Relaxed structures from a DFT study of ZnEt2 adsorbed on bare GaN(10-10)

They can include metastable forms and reference structures, such as a clean host or a free molecule. Learned potentials proposed many of the starting structures, and made any amorphous part.

A slab (C4Ga88H10N88Zn), relaxed in r2SCAN+rVV10 with the first 88 atoms held:
191
Lattice="14.069 0 0 -4.8031 12.853 0 0 0 33" pbc="T T F"
N 3.445 1.013 5
N 9.403 2.182 5
N 1.293 3.35 5
N 7.251 4.519 5
N -0.86 5.687 5
N 5.099 6.856 5
N 11.057 8.024 5
N 2.946 9.193 5
N 8.905 10.361 5
N 0.794 11.529 5
N 6.753 12.698 5
Ga 12.874 1.059 5.248
Ga 4.763 2.227 5.248
Ga 10.721 3.396 5.248
Ga 2.611 4.564 5.248
Ga 8.569 5.732 5.248
Ga 0.458 6.901 5.248
Ga 6.417 8.069 5.248
Ga -1.694 9.238 5.248
Ga 4.264 10.406 5.248
Ga -3.846 11.575 5.248
Ga 2.112 12.743 5.248
Ga 10.024 0.594 5.796
Ga 1.913 1.762 5.796
Ga 7.872 2.93 5.796
Ga -0.239 4.099 5.796
Ga 5.719 5.267 5.796
Ga -2.392 6.436 5.796
Ga 3.567 7.604 5.796
Ga 9.525 8.773 5.796
Ga 1.415 9.941 5.796
Ga 7.373 11.11 5.796
Ga -0.738 12.278 5.796
N 0.483 0.445 5.881
N 6.441 1.613 5.881
N 12.4 2.782 5.881
N 4.289 3.95 5.881
N 10.247 5.119 5.881
N 2.137 6.287 5.881
N 8.095 7.455 5.881
N -0.016 8.624 5.881
N 5.943 9.793 5.881
N -2.168 10.961 5.881
N 3.791 12.129 5.881
N 10.475 1.009 7.729
N 2.364 2.178 7.729
N 8.323 3.346 7.729
N 0.212 4.514 7.729
N 6.17 5.683 7.729
N -1.94 6.851 7.729
N 4.018 8.02 7.729
N 9.976 9.188 7.729
N 1.866 10.357 7.729
N 7.824 11.525 7.729
N -0.287 12.694 7.729
Ga 5.942 1.153 7.779
Ga 11.9 2.322 7.779
Ga 3.789 3.49 7.779
Ga 9.748 4.659 7.779
Ga 1.637 5.827 7.779
Ga 7.595 6.995 7.779
Ga -0.515 8.164 7.779
Ga 5.443 9.332 7.779
Ga -2.667 10.501 7.779
Ga 3.291 11.669 7.779
Ga 9.249 12.838 7.779
N 7.502 0.431 8.649
Ga 2.98 0.585 8.622
N 13.46 1.599 8.649
Ga 8.939 1.754 8.622
N 5.35 2.768 8.649
Ga 0.828 2.922 8.622
N 11.308 3.936 8.649
Ga 6.787 4.091 8.622
N 3.197 5.104 8.649
Ga -1.324 5.259 8.622
N 9.156 6.273 8.649
Ga 4.634 6.428 8.622
N 1.045 7.441 8.649
Ga 10.592 7.596 8.622
N 7.003 8.61 8.649
Ga 2.482 8.765 8.622
N -1.107 9.778 8.649
Ga 8.44 9.933 8.622
N 4.851 10.947 8.649
Ga 0.33 11.101 8.622
N -3.26 12.115 8.649
Ga 6.288 12.27 8.622
N 3.452 1.007 10.483
Ga 12.996 1.168 10.507
N 9.407 2.185 10.477
Ga 4.883 2.332 10.51
N 1.298 3.35 10.481
Ga 10.844 3.509 10.506
N 7.252 4.52 10.48
Ga 2.734 4.673 10.511
N -0.856 5.688 10.48
Ga 8.688 5.846 10.507
N 5.099 6.858 10.481
Ga 0.58 7.014 10.51
N 11.057 8.025 10.48
Ga 6.534 8.184 10.511
N 2.941 9.199 10.483
Ga -1.573 9.348 10.508
N 8.905 10.363 10.481
Ga 4.378 10.517 10.51
N 0.796 11.531 10.475
Ga -3.723 11.684 10.509
N 6.752 12.7 10.48
Ga 2.226 12.849 10.501
Ga 9.998 0.576 11.349
Ga 1.891 1.734 11.347
Ga 7.852 2.908 11.348
Ga -0.262 4.075 11.348
Ga 5.692 5.244 11.348
Ga 11.652 6.413 11.349
Ga 3.537 7.584 11.347
Ga 7.345 11.086 11.348
N 0.461 0.424 11.401
N 6.43 1.588 11.411
N 12.38 2.762 11.397
N 4.273 3.925 11.408
N 10.225 5.1 11.398
N 2.117 6.265 11.402
N 8.069 7.437 11.403
N -0.04 8.602 11.399
Ga 9.498 8.748 11.35
N 5.915 9.778 11.408
Ga 1.375 9.926 11.37
N -2.191 10.938 11.399
N 3.763 12.12 11.41
Ga -0.756 12.24 11.37
N 10.494 1.027 13.236
N 2.387 2.195 13.247
N 8.34 3.367 13.233
N 0.234 4.53 13.249
N 6.189 5.702 13.249
N -1.921 6.867 13.244
N 4.039 8.04 13.246
N 9.992 9.207 13.245
N 1.869 10.385 13.242
N 7.841 11.544 13.249
N -0.258 12.693 13.244
Ga 0.012 0.005 13.333
Ga 5.96 1.168 13.312
Ga 11.932 2.345 13.321
Ga 3.818 3.508 13.341
Ga 9.774 4.689 13.325
Ga 1.663 5.851 13.335
Ga 7.62 7.022 13.336
Ga -0.496 8.2 13.332
Ga 5.462 9.361 13.342
Ga -2.628 10.515 13.332
Ga 3.307 11.688 13.31
Ga 2.866 0.465 13.861
Ga 8.862 1.69 13.94
Ga 0.708 2.806 13.878
Ga 6.663 3.979 13.87
Ga -1.447 5.146 13.873
Ga 4.509 6.318 13.878
Ga 10.475 7.488 13.881
Ga 2.354 8.661 13.86
Ga 8.318 9.82 13.878
Ga 6.164 12.158 13.873
N 13.456 1.594 14.131
N 5.357 2.751 14.146
N 11.303 3.93 14.122
N 3.197 5.099 14.133
N 9.153 6.272 14.133
N 1.043 7.442 14.122
N 6.996 8.611 14.135
N -1.129 9.756 14.148
Ga 0.217 10.996 14.078
N 4.834 10.956 14.146
N -3.257 12.11 14.122
N 7.516 0.444 14.195
H 1.591 10.986 15.65
H 9.913 1.918 15.743
H 0.342 12.359 15.654
H 8.597 3.102 16.06
C 1.002 11.703 16.245
Zn 7.289 0.203 16.29
C 9.266 2.37 16.528
H 10 2.967 17.082
H -0.491 10.342 17.096
C 8.518 1.321 17.336
C 0.285 11.046 17.413
H 9.235 0.674 17.851
H 0.995 10.503 18.037
H -0.185 11.801 18.044
H 7.949 1.819 18.126

A slab (C4Ga88H10N88Zn), relaxed in r2SCAN+rVV10 with the first 88 atoms held:
191
Lattice="14.069 0 0 -4.8031 12.853 0 0 0 33" pbc="T T F"
N 3.445 1.013 5
N 9.403 2.182 5
N 1.293 3.35 5
N 7.251 4.519 5
N -0.86 5.687 5
N 5.099 6.856 5
N 11.057 8.024 5
N 2.946 9.193 5
N 8.905 10.361 5
N 0.794 11.529 5
N 6.753 12.698 5
Ga 12.874 1.059 5.248
Ga 4.763 2.227 5.248
Ga 10.721 3.396 5.248
Ga 2.611 4.564 5.248
Ga 8.569 5.732 5.248
Ga 0.458 6.901 5.248
Ga 6.417 8.069 5.248
Ga -1.694 9.238 5.248
Ga 4.264 10.406 5.248
Ga -3.846 11.575 5.248
Ga 2.112 12.743 5.248
Ga 10.024 0.594 5.796
Ga 1.913 1.762 5.796
Ga 7.872 2.93 5.796
Ga -0.239 4.099 5.796
Ga 5.719 5.267 5.796
Ga -2.392 6.436 5.796
Ga 3.567 7.604 5.796
Ga 9.525 8.773 5.796
Ga 1.415 9.941 5.796
Ga 7.373 11.11 5.796
Ga -0.738 12.278 5.796
N 0.483 0.445 5.881
N 6.441 1.613 5.881
N 12.4 2.782 5.881
N 4.289 3.95 5.881
N 10.247 5.119 5.881
N 2.137 6.287 5.881
N 8.095 7.455 5.881
N -0.016 8.624 5.881
N 5.943 9.793 5.881
N -2.168 10.961 5.881
N 3.791 12.129 5.881
N 10.475 1.009 7.729
N 2.364 2.178 7.729
N 8.323 3.346 7.729
N 0.212 4.514 7.729
N 6.17 5.683 7.729
N -1.94 6.851 7.729
N 4.018 8.02 7.729
N 9.976 9.188 7.729
N 1.866 10.357 7.729
N 7.824 11.525 7.729
N -0.287 12.694 7.729
Ga 5.942 1.153 7.779
Ga 11.9 2.322 7.779
Ga 3.789 3.49 7.779
Ga 9.748 4.659 7.779
Ga 1.637 5.827 7.779
Ga 7.595 6.995 7.779
Ga -0.515 8.164 7.779
Ga 5.443 9.332 7.779
Ga -2.667 10.501 7.779
Ga 3.291 11.669 7.779
Ga 9.249 12.838 7.779
N 7.502 0.431 8.649
Ga 2.98 0.585 8.622
N 13.46 1.599 8.649
Ga 8.939 1.754 8.622
N 5.35 2.768 8.649
Ga 0.828 2.922 8.622
N 11.308 3.936 8.649
Ga 6.787 4.091 8.622
N 3.197 5.104 8.649
Ga -1.324 5.259 8.622
N 9.156 6.273 8.649
Ga 4.634 6.428 8.622
N 1.045 7.441 8.649
Ga 10.592 7.596 8.622
N 7.003 8.61 8.649
Ga 2.482 8.765 8.622
N -1.107 9.778 8.649
Ga 8.44 9.933 8.622
N 4.851 10.947 8.649
Ga 0.33 11.101 8.622
N -3.26 12.115 8.649
Ga 6.288 12.27 8.622
N 3.459 0.996 10.49
Ga 13.005 1.172 10.506
N 9.405 2.191 10.48
Ga 4.883 2.322 10.519
N 1.302 3.345 10.483
Ga 10.846 3.517 10.506
N 7.249 4.528 10.48
Ga 2.737 4.67 10.512
N -0.857 5.683 10.479
Ga 8.687 5.855 10.51
N 5.095 6.864 10.485
Ga 0.58 7.01 10.508
N 11.052 8.025 10.479
Ga 6.53 8.189 10.517
N 2.933 9.197 10.483
Ga -1.576 9.35 10.509
N 8.901 10.366 10.482
Ga 4.376 10.497 10.489
N 0.793 11.529 10.476
Ga -3.718 11.685 10.511
N 6.764 12.7 10.475
Ga 2.209 12.851 10.489
Ga 10.015 0.574 11.319
Ga 7.837 2.914 11.331
Ga -0.257 4.075 11.348
Ga 11.657 6.418 11.35
N 0.463 0.425 11.403
N 6.436 1.578 11.441
Ga 1.901 1.728 11.354
N 12.381 2.764 11.394
N 4.277 3.921 11.412
N 10.223 5.105 11.397
Ga 5.687 5.25 11.352
N 2.119 6.261 11.402
N 8.065 7.444 11.409
Ga 3.53 7.588 11.354
N -0.047 8.589 11.386
Ga 9.499 8.754 11.353
N 5.905 9.787 11.427
Ga 1.35 9.919 11.383
N -2.192 10.94 11.395
Ga 7.346 11.086 11.352
N 3.777 12.124 11.352
Ga -0.745 12.228 11.411
N 10.512 1.028 13.221
N 8.337 3.388 13.232
N 0.232 4.524 13.25
N -1.92 6.864 13.24
N 9.991 9.215 13.242
N 1.851 10.372 13.224
Ga 3.286 11.626 13.164
Ga 0.018 0.006 13.334
N 2.392 2.188 13.257
Ga 11.945 2.357 13.317
Ga 3.82 3.502 13.347
Ga 9.781 4.711 13.325
N 6.189 5.712 13.255
Ga 1.659 5.851 13.335
Ga 7.616 7.038 13.344
N 4.032 8.049 13.262
Ga -0.496 8.216 13.328
Ga -2.603 10.515 13.334
N 7.833 11.548 13.253
N -0.255 12.676 13.281
Ga 5.931 1.146 13.362
Ga 5.445 9.373 13.366
Ga 8.862 1.694 13.792
Ga 2.876 0.453 13.883
Ga 0.714 2.802 13.88
Ga 6.657 3.99 13.879
Ga -1.445 5.15 13.877
Ga 4.503 6.323 13.883
Ga 10.485 7.503 13.883
Ga 2.335 8.669 13.874
Ga 8.326 9.826 13.882
Ga 6.178 12.17 13.896
N 7.572 0.401 14.145
N 13.456 1.594 14.133
N 11.299 3.931 14.124
N 3.198 5.096 14.131
N 9.154 6.29 14.133
N 1.034 7.433 14.121
N -1.112 9.765 14.119
N -3.262 12.105 14.124
N 5.366 2.755 14.159
N 6.987 8.632 14.151
N 4.786 11.002 14.164
Ga 0.263 11.026 14.309
Zn 3.565 12.525 15.762
H 2.736 10.162 16.094
H 11.347 0.28 16.154
C 0.865 11.331 16.182
H 1.313 12.324 16.34
H 1.301 9.232 16.535
H 6.363 11.379 16.465
C 1.787 10.205 16.659
H -0.041 11.329 16.796
C 6.205 12.377 16.885
C 4.744 12.577 17.299
H 2.074 10.294 17.711
H 6.899 12.482 17.724
H 9.427 0.678 17.817
H 4.446 11.797 18.004

A slab (C4Ga88H10N88Zn), relaxed in r2SCAN+rVV10 with the first 88 atoms held:
191
Lattice="14.069 0 0 -4.8031 12.853 0 0 0 33" pbc="T T F"
N 3.445 1.013 5
N 9.403 2.182 5
N 1.293 3.35 5
N 7.251 4.519 5
N -0.86 5.687 5
N 5.099 6.856 5
N 11.057 8.024 5
N 2.946 9.193 5
N 8.905 10.361 5
N 0.794 11.529 5
N 6.753 12.698 5
Ga 12.874 1.059 5.248
Ga 4.763 2.227 5.248
Ga 10.721 3.396 5.248
Ga 2.611 4.564 5.248
Ga 8.569 5.732 5.248
Ga 0.458 6.901 5.248
Ga 6.417 8.069 5.248
Ga -1.694 9.238 5.248
Ga 4.264 10.406 5.248
Ga -3.846 11.575 5.248
Ga 2.112 12.743 5.248
Ga 10.024 0.594 5.796
Ga 1.913 1.762 5.796
Ga 7.872 2.93 5.796
Ga -0.239 4.099 5.796
Ga 5.719 5.267 5.796
Ga -2.392 6.436 5.796
Ga 3.567 7.604 5.796
Ga 9.525 8.773 5.796
Ga 1.415 9.941 5.796
Ga 7.373 11.11 5.796
Ga -0.738 12.278 5.796
N 0.483 0.445 5.881
N 6.441 1.613 5.881
N 12.4 2.782 5.881
N 4.289 3.95 5.881
N 10.247 5.119 5.881
N 2.137 6.287 5.881
N 8.095 7.455 5.881
N -0.016 8.624 5.881
N 5.943 9.793 5.881
N -2.168 10.961 5.881
N 3.791 12.129 5.881
N 10.475 1.009 7.729
N 2.364 2.178 7.729
N 8.323 3.346 7.729
N 0.212 4.514 7.729
N 6.17 5.683 7.729
N -1.94 6.851 7.729
N 4.018 8.02 7.729
N 9.976 9.188 7.729
N 1.866 10.357 7.729
N 7.824 11.525 7.729
N -0.287 12.694 7.729
Ga 5.942 1.153 7.779
Ga 11.9 2.322 7.779
Ga 3.789 3.49 7.779
Ga 9.748 4.659 7.779
Ga 1.637 5.827 7.779
Ga 7.595 6.995 7.779
Ga -0.515 8.164 7.779
Ga 5.443 9.332 7.779
Ga -2.667 10.501 7.779
Ga 3.291 11.669 7.779
Ga 9.249 12.838 7.779
N 7.502 0.431 8.649
Ga 2.98 0.585 8.622
N 13.46 1.599 8.649
Ga 8.939 1.754 8.622
N 5.35 2.768 8.649
Ga 0.828 2.922 8.622
N 11.308 3.936 8.649
Ga 6.787 4.091 8.622
N 3.197 5.104 8.649
Ga -1.324 5.259 8.622
N 9.156 6.273 8.649
Ga 4.634 6.428 8.622
N 1.045 7.441 8.649
Ga 10.592 7.596 8.622
N 7.003 8.61 8.649
Ga 2.482 8.765 8.622
N -1.107 9.778 8.649
Ga 8.44 9.933 8.622
N 4.851 10.947 8.649
Ga 0.33 11.101 8.622
N -3.26 12.115 8.649
Ga 6.288 12.27 8.622
N 3.451 1.015 10.471
Ga 12.99 1.177 10.496
N 9.408 2.182 10.483
Ga 4.884 2.336 10.507
N 1.296 3.343 10.481
Ga 10.845 3.505 10.513
N 7.254 4.519 10.482
Ga 2.725 4.671 10.507
N -0.856 5.685 10.484
Ga 8.691 5.84 10.51
N 5.099 6.857 10.481
Ga 0.577 7.014 10.511
N 11.062 8.028 10.482
Ga 6.535 8.177 10.507
N 2.944 9.194 10.483
Ga -1.571 9.355 10.51
N 8.904 10.361 10.48
Ga 4.38 10.517 10.508
N 0.782 11.534 10.486
Ga -3.725 11.678 10.49
N 6.755 12.701 10.481
Ga 2.225 12.85 10.509
Ga 5.689 5.239 11.347
Ga 3.536 7.578 11.35
Ga 9.498 8.745 11.344
Ga 7.336 11.081 11.342
N 0.475 0.428 11.362
Ga 9.996 0.567 11.357
N 6.419 1.59 11.402
Ga 1.921 1.737 11.38
N 12.382 2.757 11.412
Ga 7.843 2.9 11.35
N 4.265 3.93 11.396
Ga -0.257 4.069 11.354
N 10.229 5.098 11.405
N 2.111 6.265 11.404
Ga 11.655 6.411 11.351
N 8.074 7.435 11.402
N -0.041 8.607 11.408
N 5.917 9.769 11.4
Ga 1.383 9.924 11.351
N -2.197 10.953 11.406
N 3.767 12.108 11.403
Ga -0.771 12.283 11.393
Ga 0.009 0.039 13.207
N 2.382 2.163 13.235
N 8.347 3.364 13.248
N 6.191 5.704 13.245
N 4.036 8.034 13.249
N 10.004 9.214 13.246
N 7.851 11.552 13.234
N 10.498 1.025 13.259
Ga 5.949 1.159 13.334
Ga 11.934 2.338 13.348
Ga 3.795 3.496 13.322
N 0.233 4.523 13.258
Ga 9.778 4.678 13.338
Ga 1.659 5.847 13.338
N -1.917 6.87 13.252
Ga 7.621 7.015 13.332
Ga -0.492 8.195 13.343
Ga 5.461 9.356 13.331
N 1.884 10.373 13.252
Ga -2.626 10.532 13.296
Ga 3.316 11.69 13.336
N -0.301 12.713 13.258
Ga 8.812 1.638 13.88
Ga 0.736 2.799 13.887
Ga 6.662 3.975 13.865
Ga -1.442 5.145 13.882
Ga 4.509 6.306 13.874
Ga 10.473 7.485 13.875
Ga 2.357 8.65 13.879
Ga 8.314 9.819 13.854
Ga 0.206 11.009 13.877
Ga 6.174 12.158 13.903
N 7.494 0.425 14.132
N 13.476 1.569 14.14
N 5.346 2.768 14.111
N 11.311 3.928 14.141
N 3.192 5.094 14.13
N 9.156 6.271 14.13
N 1.038 7.438 14.136
N 7.001 8.61 14.125
N -1.118 9.789 14.143
N 4.85 10.942 14.134
N -3.274 12.133 14.125
Ga 2.992 0.6 14.284
Zn -4.097 12.018 15.789
H 2.612 3.144 16.076
H 11.997 0.117 16.242
C 3.268 1.067 16.188
H 4.317 1.339 16.333
H 6.97 11.2 16.345
H 1.302 2.007 16.466
C 2.368 2.226 16.624
H 3.083 0.183 16.814
C 7.332 12.085 16.88
C 8.799 11.937 17.303
H 2.473 2.465 17.687
H 6.665 12.212 17.738
H 8.944 11.012 17.866
H 9.087 12.758 17.966

A slab (C4Ga88H10N88Zn), relaxed in r2SCAN+rVV10 with the first 88 atoms held:
191
Lattice="14.069 0 0 -4.8031 12.853 0 0 0 33" pbc="T T F"
N 3.445 1.013 5
N 9.403 2.182 5
N 1.293 3.35 5
N 7.251 4.519 5
N -0.86 5.687 5
N 5.099 6.856 5
N 11.057 8.024 5
N 2.946 9.193 5
N 8.905 10.361 5
N 0.794 11.529 5
N 6.753 12.698 5
Ga 12.874 1.059 5.248
Ga 4.763 2.227 5.248
Ga 10.721 3.396 5.248
Ga 2.611 4.564 5.248
Ga 8.569 5.732 5.248
Ga 0.458 6.901 5.248
Ga 6.417 8.069 5.248
Ga -1.694 9.238 5.248
Ga 4.264 10.406 5.248
Ga -3.846 11.575 5.248
Ga 2.112 12.743 5.248
Ga 10.024 0.594 5.796
Ga 1.913 1.762 5.796
Ga 7.872 2.93 5.796
Ga -0.239 4.099 5.796
Ga 5.719 5.267 5.796
Ga -2.392 6.436 5.796
Ga 3.567 7.604 5.796
Ga 9.525 8.773 5.796
Ga 1.415 9.941 5.796
Ga 7.373 11.11 5.796
Ga -0.738 12.278 5.796
N 0.483 0.445 5.881
N 6.441 1.613 5.881
N 12.4 2.782 5.881
N 4.289 3.95 5.881
N 10.247 5.119 5.881
N 2.137 6.287 5.881
N 8.095 7.455 5.881
N -0.016 8.624 5.881
N 5.943 9.793 5.881
N -2.168 10.961 5.881
N 3.791 12.129 5.881
N 10.475 1.009 7.729
N 2.364 2.178 7.729
N 8.323 3.346 7.729
N 0.212 4.514 7.729
N 6.17 5.683 7.729
N -1.94 6.851 7.729
N 4.018 8.02 7.729
N 9.976 9.188 7.729
N 1.866 10.357 7.729
N 7.824 11.525 7.729
N -0.287 12.694 7.729
Ga 5.942 1.153 7.779
Ga 11.9 2.322 7.779
Ga 3.789 3.49 7.779
Ga 9.748 4.659 7.779
Ga 1.637 5.827 7.779
Ga 7.595 6.995 7.779
Ga -0.515 8.164 7.779
Ga 5.443 9.332 7.779
Ga -2.667 10.501 7.779
Ga 3.291 11.669 7.779
Ga 9.249 12.838 7.779
N 7.502 0.431 8.649
Ga 2.98 0.585 8.622
N 13.46 1.599 8.649
Ga 8.939 1.754 8.622
N 5.35 2.768 8.649
Ga 0.828 2.922 8.622
N 11.308 3.936 8.649
Ga 6.787 4.091 8.622
N 3.197 5.104 8.649
Ga -1.324 5.259 8.622
N 9.156 6.273 8.649
Ga 4.634 6.428 8.622
N 1.045 7.441 8.649
Ga 10.592 7.596 8.622
N 7.003 8.61 8.649
Ga 2.482 8.765 8.622
N -1.107 9.778 8.649
Ga 8.44 9.933 8.622
N 4.851 10.947 8.649
Ga 0.33 11.101 8.622
N -3.26 12.115 8.649
Ga 6.288 12.27 8.622
Ga 7.037 0.004 10.506
N 3.446 1.014 10.48
Ga 12.997 1.167 10.511
N 9.406 2.182 10.48
Ga 4.881 2.341 10.507
N 1.293 3.353 10.481
Ga 10.843 3.508 10.51
N 7.251 4.52 10.48
Ga 2.728 4.678 10.511
N -0.865 5.693 10.483
Ga 8.69 5.843 10.509
N 5.099 6.858 10.481
Ga 0.572 7.012 10.51
N 11.059 8.025 10.475
Ga 6.54 8.179 10.509
N 2.946 9.195 10.48
Ga -1.58 9.344 10.501
N 8.911 10.354 10.483
Ga 4.387 10.516 10.506
N 0.798 11.533 10.477
Ga -3.726 11.679 10.51
N 6.758 12.698 10.481
Ga 10.001 0.569 11.348
Ga 1.886 1.738 11.348
Ga 7.846 2.907 11.349
Ga -0.269 4.078 11.347
Ga 3.539 7.58 11.348
Ga 1.389 9.924 11.349
Ga 7.351 11.081 11.347
Ga -0.757 12.256 11.348
N 0.467 0.419 11.408
N 6.418 1.595 11.398
N 12.38 2.759 11.402
N 4.263 3.931 11.403
N 10.223 5.097 11.399
Ga 5.692 5.243 11.35
N 2.109 6.272 11.408
Ga 11.638 6.42 11.369
N 8.072 7.432 11.399
N -0.042 8.615 11.41
Ga 9.507 8.735 11.37
N 5.921 9.772 11.401
N -2.179 10.935 11.411
N 3.771 12.11 11.397
N 10.497 1.025 13.249
N 2.384 2.196 13.249
N 8.342 3.361 13.244
N 0.233 4.535 13.246
N 6.186 5.702 13.245
N -1.937 6.879 13.241
N 4.035 8.039 13.249
N 10.005 9.188 13.244
N 1.885 10.374 13.236
N 7.847 11.543 13.247
N -0.269 12.714 13.233
Ga 0.012 0.003 13.341
Ga 5.968 1.184 13.325
Ga 11.926 2.345 13.335
Ga 3.814 3.517 13.336
Ga 9.767 4.694 13.332
Ga 1.656 5.855 13.341
Ga 7.635 7.01 13.332
Ga -0.499 8.182 13.31
Ga 5.472 9.353 13.333
Ga -2.649 10.515 13.313
Ga 3.323 11.693 13.321
Ga 2.857 0.473 13.87
Ga 8.816 1.641 13.873
Ga 0.703 2.812 13.878
Ga 6.669 3.983 13.88
Ga -1.452 5.155 13.86
Ga 4.512 6.315 13.878
Ga 2.358 8.653 13.873
Ga 8.326 9.813 13.861
Ga 0.253 11.038 13.94
Ga 6.168 12.154 13.878
N 7.497 0.425 14.122
N 13.46 1.593 14.133
N 5.347 2.767 14.133
N 11.306 3.937 14.122
N 3.19 5.105 14.135
N 9.134 6.251 14.148
N 1.027 7.45 14.146
Ga 10.48 7.49 14.077
N 7.005 8.604 14.123
N 4.847 10.941 14.131
N -3.252 12.099 14.146
N -1.093 9.791 14.195
H -2.212 7.475 15.648
H 10.61 8.849 15.655
H 1.308 11.266 15.741
H -0.014 12.443 16.064
C -2.799 8.192 16.245
Zn -1.314 9.543 16.29
C 0.66 11.712 16.529
H 9.777 6.83 17.094
H 1.392 12.312 17.083
C -0.081 10.657 17.334
C 10.553 7.533 17.411
H 0.641 10.009 17.842
H 11.263 6.988 18.035
H 10.083 8.287 18.044
H -0.645 11.15 18.131

A slab (C4Ga88H10N88Zn), relaxed in r2SCAN+rVV10 with the first 88 atoms held:
191
Lattice="14.069 0 0 -4.8031 12.853 0 0 0 33" pbc="T T F"
N 3.445 1.013 5
N 9.403 2.182 5
N 1.293 3.35 5
N 7.251 4.519 5
N -0.86 5.687 5
N 5.099 6.856 5
N 11.057 8.024 5
N 2.946 9.193 5
N 8.905 10.361 5
N 0.794 11.529 5
N 6.753 12.698 5
Ga 12.874 1.059 5.248
Ga 4.763 2.227 5.248
Ga 10.721 3.396 5.248
Ga 2.611 4.564 5.248
Ga 8.569 5.732 5.248
Ga 0.458 6.901 5.248
Ga 6.417 8.069 5.248
Ga -1.694 9.238 5.248
Ga 4.264 10.406 5.248
Ga -3.846 11.575 5.248
Ga 2.112 12.743 5.248
Ga 10.024 0.594 5.796
Ga 1.913 1.762 5.796
Ga 7.872 2.93 5.796
Ga -0.239 4.099 5.796
Ga 5.719 5.267 5.796
Ga -2.392 6.436 5.796
Ga 3.567 7.604 5.796
Ga 9.525 8.773 5.796
Ga 1.415 9.941 5.796
Ga 7.373 11.11 5.796
Ga -0.738 12.278 5.796
N 0.483 0.445 5.881
N 6.441 1.613 5.881
N 12.4 2.782 5.881
N 4.289 3.95 5.881
N 10.247 5.119 5.881
N 2.137 6.287 5.881
N 8.095 7.455 5.881
N -0.016 8.624 5.881
N 5.943 9.793 5.881
N -2.168 10.961 5.881
N 3.791 12.129 5.881
N 10.475 1.009 7.729
N 2.364 2.178 7.729
N 8.323 3.346 7.729
N 0.212 4.514 7.729
N 6.17 5.683 7.729
N -1.94 6.851 7.729
N 4.018 8.02 7.729
N 9.976 9.188 7.729
N 1.866 10.357 7.729
N 7.824 11.525 7.729
N -0.287 12.694 7.729
Ga 5.942 1.153 7.779
Ga 11.9 2.322 7.779
Ga 3.789 3.49 7.779
Ga 9.748 4.659 7.779
Ga 1.637 5.827 7.779
Ga 7.595 6.995 7.779
Ga -0.515 8.164 7.779
Ga 5.443 9.332 7.779
Ga -2.667 10.501 7.779
Ga 3.291 11.669 7.779
Ga 9.249 12.838 7.779
N 7.502 0.431 8.649
Ga 2.98 0.585 8.622
N 13.46 1.599 8.649
Ga 8.939 1.754 8.622
N 5.35 2.768 8.649
Ga 0.828 2.922 8.622
N 11.308 3.936 8.649
Ga 6.787 4.091 8.622
N 3.197 5.104 8.649
Ga -1.324 5.259 8.622
N 9.156 6.273 8.649
Ga 4.634 6.428 8.622
N 1.045 7.441 8.649
Ga 10.592 7.596 8.622
N 7.003 8.61 8.649
Ga 2.482 8.765 8.622
N -1.107 9.778 8.649
Ga 8.44 9.933 8.622
N 4.851 10.947 8.649
Ga 0.33 11.101 8.622
N -3.26 12.115 8.649
Ga 6.288 12.27 8.622
N 3.448 1.012 10.484
Ga 12.995 1.166 10.51
N 9.403 2.183 10.481
Ga 4.882 2.34 10.511
N 1.298 3.354 10.482
Ga 10.84 3.503 10.507
N 7.248 4.52 10.483
Ga 2.734 4.682 10.51
N -0.86 5.688 10.481
Ga 8.684 5.843 10.508
N 5.086 6.861 10.486
Ga 0.58 7.004 10.49
N 11.059 8.028 10.481
Ga 6.529 8.176 10.509
N 2.953 9.194 10.471
Ga -1.578 9.356 10.496
N 8.91 10.361 10.483
Ga 4.385 10.515 10.507
N 0.797 11.522 10.48
Ga -3.723 11.684 10.513
N 6.756 12.698 10.482
Ga 2.227 12.85 10.507
Ga 9.993 0.565 11.347
Ga 7.841 2.904 11.35
Ga -0.266 4.071 11.344
Ga 11.64 6.407 11.341
N 0.465 0.425 11.405
N 6.416 1.592 11.404
Ga 1.89 1.737 11.351
N 12.379 2.761 11.402
N 4.263 3.933 11.409
N 10.222 5.095 11.399
Ga 5.688 5.25 11.351
N 2.107 6.279 11.408
N 8.072 7.435 11.403
Ga 3.533 7.609 11.394
N -0.024 8.608 11.361
Ga 9.498 8.746 11.357
N 5.92 9.77 11.402
Ga 1.422 9.917 11.38
N -2.185 10.937 11.412
Ga 7.345 11.08 11.351
N 3.766 12.11 11.396
Ga -0.755 12.248 11.354
N 10.496 1.03 13.245
N 8.341 3.361 13.249
N 0.24 4.54 13.246
N -1.914 6.878 13.234
Ga -0.49 8.219 13.205
N 1.884 10.342 13.235
N 7.849 11.543 13.248
Ga 0.013 0.004 13.338
Ga 5.963 1.173 13.338
N 2.387 2.197 13.252
Ga 11.925 2.341 13.332
Ga 3.812 3.522 13.343
Ga 9.765 4.682 13.331
N 6.188 5.699 13.252
Ga 1.678 5.859 13.298
Ga 7.621 7.016 13.336
N 4.003 8.04 13.259
N 10 9.204 13.259
Ga 5.45 9.339 13.334
Ga -2.633 10.517 13.347
Ga 3.297 11.675 13.322
N -0.266 12.703 13.258
Ga 2.862 0.471 13.882
Ga 8.814 1.633 13.874
Ga 0.708 2.811 13.875
Ga 6.661 3.977 13.879
Ga -1.451 5.145 13.853
Ga 4.51 6.335 13.877
Ga 10.478 7.484 13.904
Ga 8.313 9.818 13.88
Ga 0.238 10.979 13.886
Ga 6.163 12.154 13.865
N 7.497 0.421 14.13
N 13.461 1.598 14.131
N 5.342 2.764 14.136
N 11.305 3.936 14.125
N 3.187 5.116 14.143
N 9.154 6.268 14.133
N 1.03 7.46 14.127
N 6.996 8.605 14.132
N -1.091 9.749 14.14
N 4.847 10.947 14.111
N -3.257 12.108 14.141
Ga 2.493 8.78 14.285
Zn 0.199 7.364 15.788
H 2.118 11.328 16.074
H -2.575 8.333 16.213
C 2.77 9.25 16.188
H 11.261 6.565 16.345
H 3.818 9.52 16.332
H 0.804 10.193 16.464
C 1.871 10.411 16.622
H 2.584 8.367 16.816
C -2.446 7.458 16.866
C -0.981 7.31 17.298
H 10.953 7.603 17.718
H 1.975 10.649 17.685
H -0.843 6.395 17.878
H -0.694 8.143 17.949
